Relaxed structures: F-43m ZnTe(100) on P4/nmm BiOF(001)

4 cells of ZnTe(100) on 5 of BiOF(001), with [01-1] along [120]; the film is strained by −3.1% and −3.1% in the plane and +3.5% along its normal. The learned potential PET-MAD placed the film on the substrate, for up to three pairs of terminations. DFT then relaxed up to 6 Å on each side of the interface, with the rest of the substrate held and the rest of the film rigid, and the same atoms of each slab alone.

The interface (30 Bi, 30 F, 30 O, 24 Te and 24 Zn atoms), relaxed in r2SCAN+rVV10:
138
Lattice="3.7289 7.4578 0 -7.4578 3.7289 0 0 0 50.4" pbc="T T F"
F -5.457 3.902 7.541
F -1.728 3.902 7.541
F -5.457 7.631 7.541
F -1.728 7.631 7.541
F 2.001 7.631 7.541
Bi -0.102 1.746 8.365
Bi -3.831 5.475 8.365
Bi -0.102 5.475 8.365
Bi -3.831 9.204 8.365
Bi -0.102 9.204 8.365
O -1.885 1.847 9.673
O -3.744 3.707 9.672
O -0.016 3.707 9.672
O -5.613 5.576 9.673
O -1.885 5.576 9.673
O 1.844 5.576 9.673
O -3.744 7.436 9.672
O -0.016 7.436 9.672
O 3.713 7.435 9.672
O -1.885 9.305 9.673
Bi -5.639 3.669 10.961
Bi -1.91 3.669 10.961
Bi 1.819 3.669 10.961
Bi -1.91 7.398 10.961
Bi 1.819 7.398 10.961
F -3.68 1.938 11.834
F 0.049 1.938 11.834
F -3.68 5.666 11.834
F 0.049 5.666 11.834
F -3.68 9.395 11.834
F -5.593 3.729 13.714
F -1.864 3.729 13.714
F 1.864 3.729 13.714
F -1.864 7.458 13.714
F 1.864 7.458 13.714
Bi -3.729 1.864 14.564
Bi 0 1.864 14.564
Bi -3.729 5.593 14.564
Bi 0 5.593 14.564
Bi -3.729 9.322 14.564
O 0 0 15.861
O -1.864 1.864 15.861
O -3.729 3.729 15.861
O 0 3.729 15.861
O -5.593 5.593 15.861
O -1.864 5.593 15.861
O 1.864 5.593 15.861
O -3.729 7.458 15.861
O 0 7.458 15.861
O -1.864 9.322 15.861
Bi -5.593 3.729 17.159
Bi -1.864 3.729 17.159
Bi 1.864 3.729 17.159
Bi -1.864 7.458 17.159
Bi 1.864 7.458 17.159
F -3.729 1.864 18.009
F 0 1.864 18.009
F -3.729 5.593 18.009
F 0 5.593 18.009
F -3.729 9.322 18.009
F -5.664 3.726 19.907
F -1.776 3.701 19.903
F -5.584 7.423 19.913
F -1.964 7.383 19.878
F 1.97 7.5 19.91
Bi -3.703 1.873 20.737
Bi 0.035 5.517 20.749
Bi -3.73 5.667 20.723
Bi -0.009 1.82 20.776
Bi -3.706 9.369 20.778
O 0.01 7.448 21.948
O -3.711 3.708 21.997
O -1.849 5.575 21.994
O -3.718 7.462 22.043
O -1.841 9.314 22.025
O -1.859 1.873 22.078
O -7.447 3.731 22.119
O 0.015 3.721 22.107
O -5.588 5.599 22.059
O 1.882 5.58 22.077
Bi -5.533 3.757 23.349
Bi -1.918 3.79 23.296
Bi -5.543 7.435 23.346
Bi -1.773 7.453 23.315
Bi 1.758 7.449 23.376
F -3.73 5.394 23.956
F -0.057 5.879 24.009
F -0.015 9.091 24.05
F 0.281 1.927 24.37
F -3.673 9.196 24.39
Zn -0.259 2.437 26.293
Zn -2.985 8.759 26.283
Te -5.18 3.16 26.934
Te 0.453 4.745 26.909
Te -3.5 6.398 26.922
Te 1.954 8.042 26.957
Zn -3.468 1.892 28.527
Zn -1.524 5.6 28.484
Zn -7.186 3.735 28.562
Zn -5.266 7.429 28.585
Te -2.476 3.743 30.093
Te -6.241 5.586 30.144
Te -0.639 7.462 30.105
Te -4.35 9.314 30.141
Zn -0.63 2.797 31.692
Zn -4.359 4.661 31.692
Zn 1.234 6.526 31.692
Zn -2.494 8.39 31.692
Te -1.562 0.932 33.266
Te -5.291 2.797 33.266
Te 0.302 4.661 33.266
Te -3.427 6.526 33.266
Zn -3.427 1.864 34.841
Zn -7.156 3.729 34.841
Zn -1.562 5.593 34.841
Zn -5.291 7.458 34.841
Te -2.494 3.729 36.415
Te -6.223 5.593 36.415
Te -0.63 7.458 36.415
Te -4.359 9.322 36.415
Zn -0.63 2.797 37.989
Zn -4.359 4.661 37.989
Zn 1.234 6.526 37.989
Zn -2.494 8.39 37.989
Te -1.573 0.919 39.565
Te -5.286 2.812 39.564
Te 0.307 4.676 39.564
Te -3.437 6.512 39.565
Zn -3.43 1.864 41.156
Zn -7.159 3.728 41.156
Zn -1.566 5.592 41.156
Zn -5.294 7.457 41.156
Te 0.929 2.015 42.79
Te -2.21 3.586 42.794
Zn -4.37 4.664 42.845
Zn 1.223 6.528 42.845
Te -0.935 7.608 42.79
Te -4.075 9.179 42.794

The strained slab of F-43m ZnTe(100) alone (24 Te and 24 Zn atoms), relaxed in r2SCAN+rVV10:
48
Lattice="3.7289 7.4578 0 -7.4578 3.7289 0 0 0 30.24" pbc="T T F"
Zn -0.604 2.784 7.093
Zn -2.471 8.379 7.093
Te -5.113 3.091 7.169
Te 0.481 4.955 7.17
Te -3.555 6.207 7.169
Te 2.038 8.071 7.169
Zn -3.403 1.85 8.802
Zn -7.131 3.714 8.801
Zn -1.538 5.579 8.802
Zn -5.267 7.443 8.802
Te -2.457 3.707 10.397
Te -6.216 5.587 10.397
Te -0.623 7.452 10.397
Te -4.321 9.301 10.398
Zn -0.609 2.781 11.97
Zn -4.337 4.646 11.97
Zn 1.256 6.51 11.97
Zn -2.473 8.374 11.97
Te -1.541 0.917 13.544
Te -5.27 2.781 13.544
Te 0.324 4.646 13.544
Te -3.405 6.51 13.544
Zn -3.405 1.849 15.119
Zn -7.134 3.713 15.119
Zn -1.541 5.578 15.119
Zn -5.27 7.442 15.119
Te -2.473 3.713 16.693
Te -6.202 5.578 16.693
Te -0.608 7.442 16.693
Te -4.337 9.307 16.693
Zn -0.609 2.781 18.267
Zn -4.337 4.646 18.267
Zn 1.256 6.51 18.267
Zn -2.473 8.374 18.267
Te -1.551 0.904 19.843
Te -5.265 2.796 19.842
Te 0.329 4.661 19.842
Te -3.415 6.497 19.843
Zn -3.409 1.848 21.434
Zn -7.137 3.713 21.433
Zn -1.544 5.577 21.433
Zn -5.273 7.441 21.434
Te 0.951 2 23.068
Te -2.189 3.57 23.072
Zn -4.349 4.648 23.123
Zn 1.244 6.513 23.123
Te -0.914 7.593 23.068
Te -4.053 9.164 23.072

The interface (30 Bi, 30 F, 30 O, 24 Te and 24 Zn atoms), relaxed in r2SCAN+rVV10:
138
Lattice="3.7289 7.4578 0 -7.4578 3.7289 0 0 0 51.84" pbc="T T F"
F -5.457 3.902 6.611
F -1.728 3.902 6.611
F -5.457 7.631 6.611
F -1.728 7.631 6.611
F 2.001 7.631 6.611
Bi -0.102 1.746 7.435
Bi -3.831 5.475 7.435
Bi -0.102 5.475 7.435
Bi -3.831 9.204 7.435
Bi -0.102 9.204 7.435
O -1.885 1.847 8.743
O -3.744 3.707 8.742
O -0.016 3.707 8.742
O -5.613 5.576 8.743
O -1.885 5.576 8.743
O 1.844 5.576 8.743
O -3.744 7.436 8.742
O -0.016 7.436 8.742
O 3.713 7.435 8.742
O -1.885 9.305 8.743
Bi -5.639 3.669 10.031
Bi -1.91 3.669 10.031
Bi 1.819 3.669 10.031
Bi -1.91 7.398 10.031
Bi 1.819 7.398 10.031
F -3.68 1.938 10.905
F 0.049 1.938 10.905
F -3.68 5.666 10.905
F 0.049 5.666 10.905
F -3.68 9.395 10.905
F -5.593 3.729 12.785
F -1.864 3.729 12.785
F 1.864 3.729 12.785
F -1.864 7.458 12.785
F 1.864 7.458 12.785
Bi -3.729 1.864 13.634
Bi 0 1.864 13.634
Bi -3.729 5.593 13.634
Bi 0 5.593 13.634
Bi -3.729 9.322 13.634
O 0 0 14.932
O -1.864 1.864 14.932
O -3.729 3.729 14.932
O 0 3.729 14.932
O -5.593 5.593 14.932
O -1.864 5.593 14.932
O 1.864 5.593 14.932
O -3.729 7.458 14.932
O 0 7.458 14.932
O -1.864 9.322 14.932
Bi -5.593 3.729 16.229
Bi -1.864 3.729 16.229
Bi 1.864 3.729 16.229
Bi -1.864 7.458 16.229
Bi 1.864 7.458 16.229
F -3.729 1.864 17.079
F 0 1.864 17.079
F -3.729 5.593 17.079
F 0 5.593 17.079
F -3.729 9.322 17.079
F -1.765 3.732 18.97
F -5.554 3.778 18.969
F -5.587 7.432 18.982
F -1.891 7.5 18.97
F 1.88 7.461 18.955
Bi -0.048 1.857 19.803
Bi -3.786 5.558 19.826
Bi -0.016 5.556 19.817
Bi -3.738 9.274 19.824
Bi -0.055 9.291 19.827
O -1.876 1.849 21.085
O -3.745 3.717 21.109
O -0.006 3.714 21.141
O -5.612 5.574 21.142
O -1.875 5.573 21.087
O 1.847 5.567 21.131
O -3.761 7.429 21.145
O -0.018 7.446 21.086
O 3.7 7.439 21.066
O -1.892 9.31 21.116
Bi -5.746 3.666 22.423
Bi -1.995 3.694 22.414
Bi 1.829 3.709 22.355
Bi -1.836 7.313 22.434
Bi 1.844 7.472 22.416
F 0.028 1.59 23.186
F -3.516 1.892 23.21
F -0.132 5.816 23.212
F -3.762 9.588 23.217
F -3.427 5.57 23.254
Te -2.001 9.11 25.815
Te -0.343 3.142 25.852
Zn 1.131 2.649 27.79
Zn -1.524 4.183 27.774
Zn -0.617 8.434 27.766
Zn -3.458 9.643 27.756
Te -1.091 6.289 29.229
Te -4.89 8.031 29.228
Te -2.957 2.559 29.283
Te -6.745 4.281 29.278
Zn -1.139 1.527 30.845
Zn 0.736 5.296 30.833
Zn -3.008 7.121 30.827
Zn -4.85 3.423 30.854
Te -0.199 3.409 32.411
Te -3.928 5.274 32.411
Te 1.665 7.138 32.411
Te -2.064 9.003 32.411
Zn -2.064 4.341 33.986
Zn -5.793 6.206 33.986
Zn -0.199 8.07 33.986
Zn -3.928 9.935 33.986
Te -2.996 2.477 35.56
Te -6.725 4.341 35.56
Te -1.132 6.206 35.56
Te -4.861 8.07 35.56
Zn -1.132 1.545 37.134
Zn -4.861 3.409 37.134
Zn 0.733 5.274 37.134
Zn -2.996 7.138 37.134
Te -0.199 3.409 38.709
Te -3.928 5.274 38.709
Te 1.665 7.138 38.709
Te -2.064 9.003 38.709
Zn -2.047 4.328 40.277
Zn -5.811 6.214 40.278
Zn -0.217 8.079 40.278
Zn -3.912 9.922 40.277
Te -3 2.478 41.868
Te -6.731 4.339 41.863
Te -1.138 6.204 41.863
Te -4.865 8.072 41.868
Zn -1.377 1.057 43.333
Zn -4.625 3.894 43.336
Zn 0.969 5.758 43.336
Zn -3.242 6.65 43.333
Te -3.946 5.279 45.282
Te 1.648 7.143 45.282

The strained slab of F-43m ZnTe(100) alone (24 Te and 24 Zn atoms), relaxed in r2SCAN+rVV10:
48
Lattice="3.7289 7.4578 0 -7.4578 3.7289 0 0 0 33.6" pbc="T T F"
Te -0.229 3.374 7.056
Te -2.065 9.019 7.055
Zn 1.157 2.723 9.01
Zn -1.581 4.09 9.011
Zn -0.704 8.322 9.01
Zn -3.439 9.691 9.01
Te -3.008 2.477 10.5
Te -6.735 4.341 10.499
Te -1.141 6.205 10.489
Te -4.871 8.07 10.489
Zn -1.154 1.522 12.084
Zn -4.865 3.422 12.085
Zn 0.73 5.287 12.08
Zn -3.018 7.114 12.079
Te -0.213 3.405 13.652
Te -3.942 5.269 13.652
Te 1.651 7.134 13.652
Te -2.078 8.998 13.652
Zn -2.078 4.337 15.227
Zn -5.807 6.202 15.227
Zn -0.213 8.066 15.227
Zn -3.942 9.93 15.227
Te -3.01 2.473 16.801
Te -6.739 4.337 16.801
Te -1.146 6.201 16.801
Te -4.875 8.066 16.801
Zn -1.146 1.54 18.375
Zn -4.875 3.405 18.375
Zn 0.719 5.269 18.375
Zn -3.01 7.134 18.375
Te -0.213 3.405 19.95
Te -3.942 5.269 19.95
Te 1.651 7.134 19.95
Te -2.078 8.998 19.95
Zn -2.061 4.324 21.518
Zn -5.825 6.21 21.519
Zn -0.232 8.074 21.519
Zn -3.926 9.917 21.518
Te -3.014 2.474 23.109
Te -6.745 4.335 23.104
Te -1.152 6.199 23.104
Te -4.879 8.067 23.109
Zn -1.392 1.052 24.574
Zn -4.639 3.889 24.576
Zn 0.955 5.754 24.576
Zn -3.256 6.646 24.574
Te -3.96 5.274 26.523
Te 1.633 7.138 26.523
